Relaxed structures from a DFT study of As on Ga's site at the Ga core of the 30° Shockley partial in GaAs (F-43m)

They can include metastable forms and reference structures, such as a clean host or a free molecule. Learned potentials proposed many of the starting structures, and made any amorphous part.

The defect in the dipole's cell (As289Ga287, charge -2), relaxed in r2SCAN:
576
Lattice="21.4436 -19.6645 0.9696 20.3312 19.6645 -0.8532 0 0 16.0337" pbc="T T T"
As 12.493 9.414 -0.364
Ga 28.728 10.234 -0.274
As 17.19 6.132 -0.187
Ga 26.45 6.947 -0.186
As 19.488 9.398 -0.166
As 26.428 9.395 -0.197
Ga 14.827 10.223 -0.239
Ga 21.805 10.216 -0.154
As 14.854 12.684 -0.217
As 21.906 2.852 -0.064
Ga 17.243 3.676 -0.121
Ga 24.206 3.676 -0.081
As 24.146 6.127 -0.139
Ga 19.507 6.944 -0.148
As 21.814 12.669 -0.125
Ga 17.188 13.488 -0.142
Ga 24.127 13.493 -0.145
As 17.253 15.94 -0.062
As 24.164 15.945 -0.075
Ga 15.153 0.392 0.039
Ga 19.583 16.776 -0.029
As 12.894 -0.44 0.064
Ga 22.022 0.399 0.052
Ga 26.862 -2.86 0.246
Ga 12.953 -2.895 0.264
As 29.307 -6.915 0.403
As 31.697 -3.528 0.41
Ga 10.732 -6.259 0.471
Ga 31.632 -6.019 0.498
As 10.719 -3.852 0.472
As 8.4 -7 0.607
Ga 6.137 -2.871 0.738
Ga 34.114 -2.713 0.787
As 6.222 -0.408 0.927
As 34.255 -0.292 0.971
Ga 3.967 0.423 0.968
As 41.227 -0.426 1.096
Ga 38.946 0.403 1.139
As 4.233 2.879 1.202
Ga 6.599 3.67 1.283
As 6.645 6.138 1.373
Ga 34.499 3.633 1.483
As 34.507 6.105 1.529
Ga 8.988 6.931 1.546
Ga 11.328 10.267 1.612
As 11.416 2.795 1.672
As 13.684 6.126 1.715
Ga 29.905 6.992 1.691
As 29.894 9.428 1.703
As 32.125 2.951 1.8
Ga 13.726 3.661 1.787
As 27.614 6.141 1.813
Ga 16.009 6.945 1.801
As 15.999 9.404 1.778
As 22.961 9.392 1.847
Ga 18.324 10.215 1.835
Ga 25.271 10.211 1.814
As 25.27 12.657 1.841
As 18.427 2.855 1.906
As 25.365 2.856 1.933
Ga 20.733 3.671 1.925
Ga 27.654 3.69 1.889
As 20.675 6.124 1.865
Ga 22.985 6.941 1.864
As 18.344 12.67 1.865
Ga 20.665 13.491 1.889
As 9.521 -0.617 1.955
Ga 11.706 0.359 2.045
Ga 25.502 0.405 2.034
As 20.718 15.944 1.965
Ga 23.038 16.78 1.953
As 16.286 -0.422 2.077
As 23.207 -0.423 2.059
As 29.891 -0.355 2.1
Ga 18.571 0.403 2.053
As 18.739 -16.795 2.19
Ga 21.05 -15.961 2.166
As 21.114 -13.504 2.245
As 21.037 -3.693 2.19
Ga 16.398 -2.875 2.201
Ga 23.347 -2.876 2.197
Ga 16.482 -12.71 2.3
Ga 23.435 -12.683 2.26
As 16.493 -10.252 2.328
As 23.456 -10.224 2.287
Ga 18.804 -9.423 2.285
Ga 25.782 -9.408 2.335
As 18.785 -6.968 2.268
As 25.775 -6.946 2.31
Ga 14.157 -6.159 2.334
Ga 21.095 -6.147 2.255
As 14.11 -3.709 2.272
As 28.063 -3.652 2.296
Ga 30.399 -2.797 2.337
Ga 28.102 -6.119 2.379
As 30.452 -10.251 2.479
Ga 11.883 -9.453 2.456
As 11.871 -7.019 2.475
As 32.791 -6.917 2.531
Ga 9.56 -2.97 2.461
Ga 7.244 -6.189 2.63
As 32.043 0.61 2.576
Ga 35.131 -6.124 2.74
As 7.258 -3.755 2.694
As 35.182 -3.666 2.811
Ga 37.539 -2.883 2.913
Ga 7.539 0.385 2.924
As 2.837 -0.421 2.964
Ga 0.562 0.416 3.017
As 37.743 -0.429 3.104
Ga 35.432 0.345 3.061
As 7.793 2.833 3.292
As 35.624 2.821 3.458
Ga 10.168 3.59 3.599
As 10.164 6.08 3.583
Ga 33.382 6.97 3.551
As 12.495 9.415 3.643
As 31.04 6.273 3.71
Ga 12.49 6.936 3.691
Ga 28.739 10.228 3.73
As 14.929 2.847 3.832
Ga 31.027 3.864 3.79
As 17.188 6.127 3.821
Ga 26.455 6.957 3.822
As 19.491 9.394 3.841
As 26.431 9.403 3.809
Ga 14.825 10.231 3.767
As 14.847 12.695 3.786
As 21.904 2.852 3.943
As 28.79 2.884 3.906
Ga 17.243 3.67 3.889
Ga 24.202 3.674 3.931
As 24.152 6.127 3.868
Ga 19.507 6.94 3.86
Ga 21.807 10.214 3.854
As 21.821 12.667 3.881
Ga 17.182 13.496 3.867
Ga 24.136 13.492 3.861
As 24.181 15.945 3.93
As 17.24 15.951 3.947
Ga 19.572 16.778 3.98
As 12.81 -0.445 4.107
As 19.752 -0.421 4.061
As 26.541 -0.43 4.115
Ga 15.095 0.395 4.059
Ga 22.042 0.401 4.052
Ga 28.788 0.421 4.119
As 22.194 -16.785 4.163
Ga 17.582 -15.975 4.211
Ga 24.527 -15.958 4.181
As 17.569 -3.695 4.207
As 24.521 -3.697 4.227
Ga 19.867 -2.873 4.181
As 17.639 -13.517 4.289
As 24.591 -13.499 4.266
Ga 19.951 -12.691 4.255
Ga 26.927 -12.691 4.335
As 19.966 -10.234 4.286
Ga 15.347 -9.419 4.34
Ga 22.282 -9.416 4.287
As 15.324 -6.971 4.328
As 22.263 -6.962 4.269
Ga 17.625 -6.147 4.271
Ga 24.582 -6.15 4.298
Ga 12.945 -2.894 4.274
Ga 26.836 -2.87 4.269
As 13.049 -10.257 4.432
As 26.953 -10.224 4.353
As 29.295 -6.928 4.412
As 31.644 -3.573 4.419
Ga 29.287 -9.406 4.458
Ga 10.703 -6.178 4.481
Ga 31.624 -6.062 4.501
As 10.669 -3.735 4.486
As 8.398 -6.997 4.612
Ga 6.168 -2.895 4.739
Ga 34.019 -2.815 4.817
As 6.323 -0.433 4.892
Ga 4.043 0.413 4.954
As 34.274 -0.375 5.147
As 41.149 -0.421 5.106
Ga 38.853 0.409 5.149
Ga 32.086 0.734 5.068
As 4.249 2.874 5.205
Ga 6.608 3.673 5.284
As 6.648 6.14 5.376
Ga 34.53 3.756 5.478
As 34.537 6.191 5.54
Ga 8.992 6.927 5.554
Ga 11.328 10.261 5.62
As 11.398 2.797 5.678
As 32.218 3.054 5.728
As 13.68 6.12 5.724
Ga 29.891 7.021 5.742
As 29.889 9.45 5.732
Ga 13.721 3.651 5.8
As 27.603 6.157 5.83
Ga 16.006 6.94 5.807
As 15.999 9.401 5.78
Ga 18.325 10.212 5.839
Ga 25.272 10.208 5.825
As 18.43 2.854 5.915
Ga 20.736 3.67 5.937
Ga 27.629 3.709 5.887
As 20.678 6.123 5.872
Ga 22.988 6.94 5.871
As 22.963 9.39 5.855
As 18.347 12.668 5.864
As 25.27 12.654 5.852
Ga 20.669 13.49 5.891
As 30.134 -0.367 6.046
Ga 18.584 0.403 6.047
As 25.346 2.86 5.953
As 20.726 15.944 5.961
Ga 23.045 16.783 5.952
As 16.302 -0.423 6.061
As 23.153 -0.427 6.098
Ga 11.598 0.362 6.083
Ga 25.424 0.407 6.103
As 18.719 -16.793 6.202
Ga 21.039 -15.963 6.175
As 21.032 -3.692 6.202
Ga 16.402 -2.876 6.202
Ga 23.339 -2.877 6.212
As 21.104 -13.505 6.253
Ga 16.508 -12.668 6.308
Ga 23.427 -12.684 6.269
As 16.506 -10.221 6.338
As 23.45 -10.226 6.296
Ga 18.813 -9.408 6.295
Ga 25.778 -9.413 6.345
As 18.787 -6.958 6.28
As 25.769 -6.953 6.318
Ga 14.161 -6.16 6.337
Ga 21.095 -6.144 6.266
As 14.114 -3.71 6.274
As 28.056 -3.665 6.305
Ga 11.885 -9.452 6.448
As 11.873 -7.018 6.449
Ga 28.096 -6.127 6.39
Ga 30.383 -2.807 6.353
As 30.451 -10.255 6.488
As 32.788 -6.924 6.544
Ga 7.244 -6.196 6.642
Ga 9.546 -2.976 6.552
As 7.248 -3.763 6.72
Ga 35.128 -6.13 6.753
As 35.167 -3.667 6.837
Ga 37.525 -2.874 6.924
As 2.855 -0.416 6.932
As 9.584 -0.609 7
Ga 0.574 0.416 6.983
Ga 7.415 0.398 6.951
As 37.671 -0.413 7.142
Ga 35.366 0.445 7.229
As 7.773 2.836 7.3
As 35.602 2.895 7.471
Ga 10.16 3.58 7.615
As 10.16 6.073 7.595
Ga 33.375 6.987 7.571
As 31.059 6.207 7.715
Ga 12.487 6.932 7.7
As 12.494 9.411 7.651
Ga 28.727 10.243 7.75
As 14.937 2.844 7.841
Ga 31.058 3.767 7.76
As 17.191 6.129 7.828
Ga 26.448 6.955 7.841
As 19.492 9.395 7.847
As 26.427 9.402 7.824
Ga 14.828 10.221 7.77
As 14.855 12.683 7.786
As 28.792 2.896 7.885
Ga 17.244 3.674 7.896
As 24.144 6.13 7.883
Ga 19.509 6.941 7.867
Ga 21.808 10.213 7.861
As 21.819 12.666 7.888
Ga 17.189 13.49 7.866
Ga 24.132 13.491 7.869
As 17.254 15.945 7.937
As 24.17 15.943 7.936
Ga 28.935 0.45 8.009
As 21.9 2.853 7.96
Ga 24.198 3.68 7.951
Ga 19.587 16.778 7.977
As 12.895 -0.439 8.081
As 19.721 -0.42 8.085
As 26.652 -0.411 8.08
Ga 15.155 0.392 8.056
Ga 22.007 0.401 8.087
As 22.198 -16.786 8.161
Ga 17.584 -15.963 8.227
Ga 24.532 -15.96 8.182
As 17.56 -3.691 8.219
As 24.53 -3.688 8.235
Ga 19.86 -2.872 8.194
As 17.64 -13.505 8.3
As 24.592 -13.501 8.269
Ga 19.953 -12.686 8.267
Ga 26.929 -12.697 8.342
As 19.97 -10.229 8.295
Ga 22.286 -9.413 8.297
As 15.317 -6.965 8.34
As 22.268 -6.957 8.278
Ga 17.62 -6.143 8.283
Ga 24.587 -6.143 8.307
Ga 12.954 -2.894 8.28
Ga 26.846 -2.861 8.274
As 13.038 -10.236 8.446
As 26.952 -10.23 8.361
Ga 15.343 -9.414 8.353
As 29.292 -6.934 8.421
As 31.639 -3.584 8.429
Ga 29.285 -9.41 8.466
Ga 10.735 -6.258 8.488
Ga 31.622 -6.067 8.514
As 10.72 -3.851 8.489
As 8.401 -6.994 8.626
Ga 6.143 -2.873 8.751
Ga 34.006 -2.798 8.847
As 6.235 -0.41 8.933
Ga 3.984 0.422 8.966
As 41.201 -0.422 9.088
Ga 38.914 0.41 9.122
As 34.147 -0.353 9.224
As 4.238 2.878 9.214
Ga 6.602 3.669 9.297
As 6.646 6.137 9.389
Ga 34.494 3.746 9.52
As 34.53 6.184 9.553
Ga 8.989 6.929 9.563
Ga 11.329 10.258 9.63
As 11.416 2.795 9.689
As 32.192 2.996 9.738
As 13.684 6.127 9.732
Ga 29.9 7.014 9.727
As 29.892 9.445 9.732
Ga 13.726 3.661 9.804
As 27.615 6.145 9.835
Ga 16.01 6.943 9.814
As 16 9.401 9.788
Ga 18.326 10.212 9.846
Ga 25.27 10.216 9.835
As 18.424 2.856 9.926
Ga 20.73 3.674 9.948
Ga 27.666 3.691 9.91
As 20.674 6.126 9.884
Ga 22.984 6.945 9.885
As 22.961 9.395 9.866
As 18.348 12.666 9.87
As 25.27 12.661 9.861
Ga 20.669 13.489 9.898
As 9.52 -0.616 9.963
As 30.035 -0.403 10.024
As 25.371 2.861 9.956
As 20.727 15.943 9.968
Ga 23.045 16.779 9.961
As 16.282 -0.42 10.099
As 23.204 -0.42 10.09
Ga 11.704 0.358 10.063
Ga 18.566 0.405 10.078
Ga 25.496 0.408 10.074
As 18.735 -16.792 10.203
Ga 21.049 -15.96 10.177
As 21.039 -3.688 10.209
Ga 16.398 -2.872 10.22
Ga 23.347 -2.872 10.22
As 21.11 -13.504 10.26
Ga 16.503 -12.671 10.321
Ga 23.433 -12.686 10.276
As 16.505 -10.223 10.346
As 23.452 -10.228 10.304
Ga 18.814 -9.408 10.303
As 18.789 -6.956 10.286
As 25.767 -6.956 10.327
Ga 21.099 -6.141 10.274
As 14.11 -3.705 10.291
As 28.049 -3.677 10.314
Ga 25.778 -9.415 10.353
Ga 14.158 -6.154 10.353
Ga 28.092 -6.134 10.4
Ga 30.371 -2.822 10.361
Ga 32.179 0.645 10.409
As 30.451 -10.255 10.496
Ga 11.884 -9.445 10.479
As 11.871 -7.012 10.496
Ga 9.56 -2.967 10.478
As 32.795 -6.928 10.551
Ga 7.245 -6.188 10.651
As 7.259 -3.754 10.712
Ga 35.141 -6.149 10.752
As 35.201 -3.694 10.821
Ga 37.56 -2.89 10.922
Ga 7.542 0.384 10.941
As 2.862 -0.422 10.956
Ga 0.595 0.421 10.992
As 37.804 -0.436 11.114
Ga 35.519 0.362 11.18
As 7.792 2.833 11.309
As 35.629 2.847 11.461
Ga 10.167 3.59 11.616
As 10.164 6.08 11.601
Ga 33.386 6.985 11.584
As 31.055 6.257 11.724
Ga 12.489 6.936 11.71
As 12.495 9.415 11.663
Ga 31.091 3.843 11.758
As 17.186 6.129 11.839
Ga 26.456 6.96 11.84
As 26.431 9.406 11.83
Ga 14.83 10.22 11.779
Ga 28.739 10.228 11.761
As 14.857 12.679 11.798
As 14.927 2.848 11.851
As 28.842 2.866 11.895
Ga 17.24 3.673 11.908
Ga 24.204 3.676 11.948
As 24.152 6.129 11.888
Ga 19.504 6.943 11.878
As 19.488 9.398 11.858
Ga 21.804 10.217 11.872
As 21.818 12.671 11.899
Ga 17.192 13.483 11.875
Ga 24.133 13.496 11.879
As 17.263 15.934 11.948
As 24.177 15.949 11.947
As 21.906 2.855 11.963
Ga 19.591 16.775 11.985
As 12.804 -0.444 12.128
As 19.754 -0.418 12.084
As 26.636 -0.418 12.107
Ga 15.089 0.396 12.08
Ga 22.045 0.403 12.079
Ga 28.924 0.388 12.055
As 22.201 -16.782 12.168
Ga 17.589 -15.967 12.228
Ga 24.532 -15.956 12.192
As 17.57 -3.692 12.226
As 24.532 -3.69 12.245
Ga 19.868 -2.87 12.201
As 17.646 -13.508 12.305
As 24.594 -13.497 12.28
Ga 19.957 -12.686 12.274
As 19.97 -10.229 12.303
Ga 22.286 -9.412 12.305
As 15.326 -6.965 12.348
As 22.268 -6.957 12.287
Ga 17.628 -6.143 12.291
Ga 24.587 -6.144 12.316
Ga 12.943 -2.893 12.294
Ga 26.85 -2.864 12.287
Ga 26.929 -12.689 12.351
As 26.956 -10.223 12.37
Ga 15.35 -9.412 12.362
As 29.303 -6.927 12.428
As 31.668 -3.571 12.43
As 13.052 -10.245 12.457
Ga 29.29 -9.404 12.476
Ga 10.702 -6.176 12.503
Ga 31.634 -6.055 12.519
As 10.666 -3.732 12.506
As 8.397 -6.996 12.638
Ga 6.165 -2.893 12.757
Ga 34.069 -2.842 12.832
As 6.321 -0.431 12.909
Ga 32.305 0.631 12.9
Ga 4.04 0.416 12.968
As 41.244 -0.429 13.088
Ga 38.983 0.417 13.117
As 34.452 -0.44 13.216
As 4.247 2.876 13.22
Ga 6.607 3.674 13.3
As 6.649 6.142 13.393
Ga 34.542 3.728 13.509
As 34.544 6.171 13.559
Ga 8.992 6.931 13.572
Ga 11.328 10.271 13.641
As 11.394 2.797 13.697
As 32.252 2.952 13.694
As 13.679 6.12 13.743
Ga 13.717 3.652 13.818
As 27.612 6.145 13.838
Ga 16.005 6.942 13.826
Ga 29.91 6.986 13.761
As 15.997 9.402 13.801
As 29.896 9.425 13.754
Ga 25.269 10.21 13.843
As 18.429 2.856 13.932
Ga 27.655 3.695 13.865
As 20.675 6.126 13.89
Ga 22.985 6.943 13.887
As 22.959 9.393 13.873
Ga 18.323 10.213 13.858
As 18.345 12.668 13.885
As 25.266 12.657 13.871
Ga 20.666 13.492 13.91
As 30.276 -0.346 14.014
As 25.366 2.857 13.958
Ga 20.735 3.673 13.953
As 20.722 15.946 13.983
Ga 23.042 16.784 13.973
As 16.3 -0.423 14.079
As 23.198 -0.422 14.106
Ga 11.589 0.361 14.104
Ga 18.581 0.404 14.065
Ga 25.488 0.404 14.093
As 18.74 -16.787 14.209
Ga 21.051 -15.957 14.186
As 21.039 -3.688 14.219
Ga 16.401 -2.876 14.22
Ga 23.348 -2.873 14.227
As 21.114 -13.5 14.269
Ga 16.511 -12.674 14.327
Ga 23.435 -12.679 14.285
As 23.457 -10.221 14.313
Ga 18.815 -9.408 14.313
As 18.79 -6.957 14.297
As 25.78 -6.944 14.334
Ga 21.099 -6.141 14.284
As 14.113 -3.712 14.293
As 28.086 -3.652 14.316
As 16.507 -10.225 14.356
Ga 25.784 -9.405 14.362
Ga 14.16 -6.161 14.356
Ga 28.109 -6.114 14.405
Ga 30.421 -2.784 14.371
As 30.454 -10.251 14.506
Ga 11.884 -9.454 14.472
As 11.872 -7.02 14.47
As 32.793 -6.913 14.567
Ga 9.542 -2.973 14.572
Ga 7.24 -6.192 14.662
As 7.243 -3.76 14.739
Ga 35.145 -6.149 14.767
As 35.209 -3.702 14.845
Ga 37.567 -2.897 14.929
As 9.576 -0.608 15.036
As 2.864 -0.416 14.956
Ga 0.587 0.419 15.009
Ga 7.403 0.398 14.975
As 37.921 -0.458 15.102
Ga 35.668 0.338 15.213
As 7.768 2.836 15.319
As 35.65 2.825 15.462
Ga 10.156 3.581 15.633
As 10.158 6.074 15.613
Ga 33.382 6.962 15.586
Ga 31.077 3.67 15.729
As 31.081 6.135 15.733
Ga 12.485 6.935 15.718
As 14.936 2.844 15.858
As 28.786 2.899 15.888
Ga 29.005 0.47 15.953
As 19.731 -0.421 16.094
As 26.711 -0.409 16.087
As 22.199 -16.783 16.18
Ga 17.592 -15.965 16.242
Ga 24.533 -15.958 16.2
As 17.561 -3.694 16.235
As 24.541 -3.682 16.249
Ga 19.86 -2.873 16.209
As 17.65 -13.509 16.315
As 24.596 -13.498 16.286
Ga 19.959 -12.685 16.284
As 19.973 -10.229 16.312
Ga 22.289 -9.409 16.314
As 22.274 -6.954 16.294
Ga 17.618 -6.147 16.299
Ga 24.594 -6.138 16.321
Ga 26.932 -12.691 16.359
As 26.959 -10.222 16.378
Ga 15.34 -9.425 16.371
As 15.316 -6.974 16.358
As 13.037 -10.257 16.465
Ga 29.291 -9.395 16.484
